Relaxed surfaces of ZnHf6Sc8N15 (R3m)

Miller indices refer to the conventional cell with roughly a = 3.2 Å, c = 116.9 Å. A slab's termination, or an adsorbate's site, needn't be the most stable one. Unless it was free, the lattice is the bulk crystal's, which may come from another functional.

A (0 1 -1 29) slab (30 Hf, 75 N, 40 Sc and 5 Zn atoms), relaxed in r2SCAN with the first 32 atoms held:
150
Lattice="3.1923 0 0 1.5961 47.3866 0 0 0 25.2235" pbc="T T F"
N 1.596 0.697 10.875
Zn 1.596 44.926 12.066
N 3.192 43.561 12.25
N 3.192 40.391 12.316
Sc 1.596 42.045 12.33
N 3.192 34.009 12.422
Sc 1.596 35.628 12.412
N 3.192 37.244 12.399
Hf 1.596 38.811 12.353
N 3.192 27.654 12.545
Sc 1.596 29.23 12.506
N 3.192 30.867 12.508
Hf 1.596 32.435 12.463
Hf 1.596 22.875 12.629
N 3.192 24.446 12.587
Sc 1.596 26.091 12.594
N 3.192 18.094 12.712
Sc 1.596 19.671 12.673
N 3.192 21.308 12.675
Sc 1.596 10.125 12.85
N 3.192 11.744 12.839
Hf 1.596 13.318 12.799
N 3.192 14.886 12.753
Sc 1.596 16.532 12.761
N 3.192 5.358 12.941
Hf 1.596 6.937 12.904
N 3.192 8.515 12.866
Hf 1.596 0.478 12.957
N 3.192 2.144 12.979
Sc 1.596 3.749 12.959
N 1.596 46.525 13.158
Zn 3.192 43.367 14.349
N 3.192 46.638 7.716
Zn 3.192 0.511 7.804
N 3.192 40.362 7.822
N 3.192 43.448 7.787
Sc 1.596 45.118 7.821
N 3.192 37.08 7.865
Sc 1.596 38.724 7.925
Hf 1.596 41.912 7.902
N 3.192 27.518 8.046
N 3.192 30.763 8.014
Sc 1.596 32.309 8.033
N 3.192 33.998 7.965
Hf 1.596 35.556 8.018
N 3.192 24.438 8.129
Sc 1.596 29.196 8.103
N 3.192 17.964 8.211
N 3.192 21.207 8.182
Sc 1.596 22.757 8.2
Hf 1.596 26.003 8.184
N 3.192 11.626 8.31
N 3.192 14.879 8.281
Hf 1.596 16.454 8.35
Sc 1.596 19.642 8.27
N 3.192 5.309 8.413
N 3.192 8.534 8.38
Sc 1.596 13.245 8.366
N 3.192 2.332 8.469
Hf 1.596 3.772 8.534
Sc 1.596 6.918 8.469
Hf 1.596 10.091 8.461
Zn 3.192 46.458 9.82
N 1.596 41.947 9.992
N 1.596 45.1 9.953
N 1.596 35.562 10.094
N 1.596 38.773 10.092
Hf 3.192 40.321 10.102
Sc 3.192 43.581 10.077
N 1.596 29.201 10.241
N 1.596 32.408 10.187
Hf 3.192 33.959 10.232
Sc 3.192 37.208 10.172
N 1.596 26.009 10.265
Sc 3.192 27.655 10.347
Sc 3.192 30.785 10.261
N 1.596 16.456 10.433
N 1.596 19.644 10.409
Sc 3.192 21.23 10.427
N 1.596 22.852 10.36
Hf 3.192 24.406 10.392
N 1.596 13.299 10.525
Sc 3.192 18.101 10.515
N 1.596 3.71 10.619
N 1.596 6.935 10.637
N 1.596 10.094 10.551
Sc 3.192 11.714 10.617
Hf 3.192 14.856 10.557
Hf 3.192 2.047 10.659
Sc 3.192 5.363 10.723
Hf 3.192 8.493 10.658
N 1.596 42.005 14.496
Sc 3.192 34.039 14.636
Hf 3.192 37.279 14.593
N 1.596 38.832 14.641
Sc 3.192 27.656 14.745
Hf 3.192 30.901 14.699
N 1.596 32.456 14.74
N 1.596 35.677 14.715
Sc 3.192 40.571 14.659
Sc 3.192 24.526 14.834
N 1.596 29.3 14.83
Sc 3.192 18.099 14.916
Hf 3.192 21.346 14.871
N 1.596 22.901 14.902
N 1.596 26.109 14.853
Hf 3.192 11.785 15.042
Sc 3.192 14.967 15.005
N 1.596 16.55 15.021
N 1.596 19.746 14.997
Hf 3.192 5.394 15.147
Sc 3.192 8.554 15.089
N 1.596 13.343 15.068
Sc 3.192 2.183 15.202
N 1.596 3.792 15.249
N 1.596 6.969 15.176
N 1.596 10.182 15.157
N 1.596 0.579 15.275
Hf 1.596 46.271 15.27
N 3.192 44.932 15.481
Hf 1.596 35.661 16.796
N 3.192 37.193 16.848
Sc 1.596 38.909 16.818
Hf 1.596 29.3 16.91
Sc 1.596 32.506 16.889
N 3.192 34.131 16.945
N 3.192 40.34 16.854
Sc 1.596 26.113 16.991
N 3.192 27.791 17.048
N 3.192 30.875 16.977
Hf 1.596 19.75 17.079
N 3.192 21.315 17.134
Sc 1.596 22.998 17.061
N 3.192 24.547 17.079
Zn 1.596 41.709 17.054
Hf 1.596 10.195 17.245
Sc 1.596 13.436 17.229
N 3.192 14.989 17.247
Sc 1.596 16.555 17.16
N 3.192 18.235 17.216
Hf 1.596 3.817 17.346
Sc 1.596 7.024 17.332
N 3.192 11.75 17.305
Sc 1.596 0.61 17.446
N 3.192 5.393 17.423
N 3.192 8.657 17.387
N 3.192 2.303 17.48
Hf 3.192 44.673 17.537
N 1.596 46.505 17.499
N 1.596 43.467 17.793

A (0 1 -1 32) slab (30 Hf, 75 N, 40 Sc and 5 Zn atoms), relaxed in r2SCAN with the first 48 atoms held:
150
Lattice="3.1923 0 0 0 48.999 0 0 0 25.1421" pbc="T T F"
N 0 11.841 10.675
Hf 1.596 13.41 10.703
N 0 14.983 10.735
Sc 1.596 16.602 10.801
N 0 18.216 10.864
Hf 1.596 19.783 10.891
N 0 21.363 10.928
Zn 1.596 25.906 10.889
Sc 1.596 23.015 11.018
N 0 24.533 11.009
Hf 0 28.799 11.916
N 1.596 30.463 12.015
N 1.596 27.451 12.054
Sc 0 32.067 12.07
N 1.596 33.674 12.128
Hf 0 35.254 12.164
N 1.596 36.831 12.199
Sc 0 38.441 12.258
N 1.596 40.058 12.323
Hf 0 41.633 12.356
N 1.596 43.201 12.383
Sc 0 44.845 12.468
N 1.596 46.408 12.492
Sc 0 47.984 12.526
N 1.596 0.62 12.605
Hf 0 2.188 12.632
N 1.596 3.76 12.663
Sc 0 5.402 12.746
N 1.596 6.966 12.771
Sc 0 8.542 12.805
N 1.596 10.177 12.883
Hf 0 11.746 12.911
N 1.596 13.32 12.943
Sc 0 14.938 13.009
N 1.596 16.552 13.071
Hf 0 18.119 13.099
N 1.596 19.699 13.135
Zn 0 24.242 13.097
Sc 0 21.351 13.226
N 1.596 22.869 13.217
Hf 1.596 27.136 14.124
N 0 28.799 14.223
N 0 25.787 14.262
Sc 1.596 30.403 14.278
N 0 32.01 14.335
Hf 1.596 33.59 14.372
N 0 35.168 14.407
Sc 1.596 36.777 14.466
N 1.596 31.005 7.601
Hf 0 32.296 7.632
N 1.596 33.942 7.629
Sc 0 35.453 7.73
N 1.596 37.097 7.733
N 1.596 40.17 7.797
Hf 0 38.636 7.879
Sc 0 41.781 7.928
N 1.596 43.413 7.919
N 1.596 46.495 7.991
N 1.596 0.735 8.112
Hf 0 44.981 8.06
Sc 0 48.166 8.128
Sc 0 2.281 8.203
N 1.596 3.965 8.211
Hf 0 5.528 8.339
N 1.596 7.045 8.273
Sc 0 8.724 8.409
N 1.596 10.29 8.396
Sc 0 11.837 8.49
N 1.596 13.527 8.475
N 1.596 16.609 8.53
Hf 0 15.08 8.611
N 1.596 19.892 8.639
Sc 0 18.254 8.682
Hf 0 21.433 8.803
N 1.596 22.968 8.751
N 1.596 26.134 8.798
Sc 0 24.625 8.856
Zn 0 27.377 8.903
Hf 1.596 30.445 9.569
N 0 32.15 9.75
N 0 29.086 9.786
Sc 1.596 33.783 9.902
N 0 35.367 9.904
Hf 1.596 36.931 10
N 0 38.533 9.965
Sc 1.596 40.14 10.106
N 0 41.73 10.084
N 0 44.883 10.14
Hf 1.596 43.281 10.194
Sc 1.596 46.52 10.299
N 0 48.068 10.264
Sc 1.596 0.651 10.356
N 0 2.275 10.364
N 0 5.433 10.417
Hf 1.596 3.826 10.469
N 0 8.627 10.545
Sc 1.596 7.076 10.576
Sc 1.596 10.212 10.637
Hf 1.596 39.999 14.527
N 0 38.393 14.582
N 0 41.555 14.626
Sc 1.596 43.178 14.636
N 0 44.759 14.726
Sc 1.596 46.312 14.693
Hf 1.596 0.557 14.799
N 0 2.109 14.903
Sc 1.596 3.734 14.911
N 0 47.951 14.852
N 0 5.313 15.003
Sc 1.596 6.866 14.97
N 0 8.499 15.128
Hf 1.596 10.101 15.082
N 0 11.655 15.181
Sc 1.596 13.24 15.169
N 0 14.858 15.302
Hf 1.596 16.458 15.269
N 0 18.02 15.366
Sc 1.596 19.667 15.377
N 0 21.206 15.475
Zn 1.596 22.618 15.452
Hf 0 25.439 16.312
N 1.596 27.245 16.385
Sc 0 28.729 16.414
N 1.596 24.217 16.507
N 1.596 30.409 16.529
Hf 0 31.937 16.464
N 1.596 33.502 16.632
Sc 0 35.125 16.591
N 1.596 36.772 16.732
Hf 0 38.315 16.668
N 1.596 39.864 16.792
Sc 0 41.551 16.789
N 1.596 43.099 16.878
Sc 0 44.665 16.863
Hf 0 47.858 16.931
N 1.596 46.341 16.998
N 1.596 0.421 17.058
Sc 0 2.104 17.065
Sc 0 5.219 17.14
N 1.596 3.648 17.154
Hf 0 8.403 17.21
N 1.596 6.886 17.277
Sc 0 11.608 17.343
N 1.596 9.968 17.352
Hf 0 14.751 17.392
Zn 0 20.651 17.448
N 1.596 13.214 17.475
N 1.596 16.295 17.534
Sc 0 17.923 17.552
N 1.596 19.437 17.639
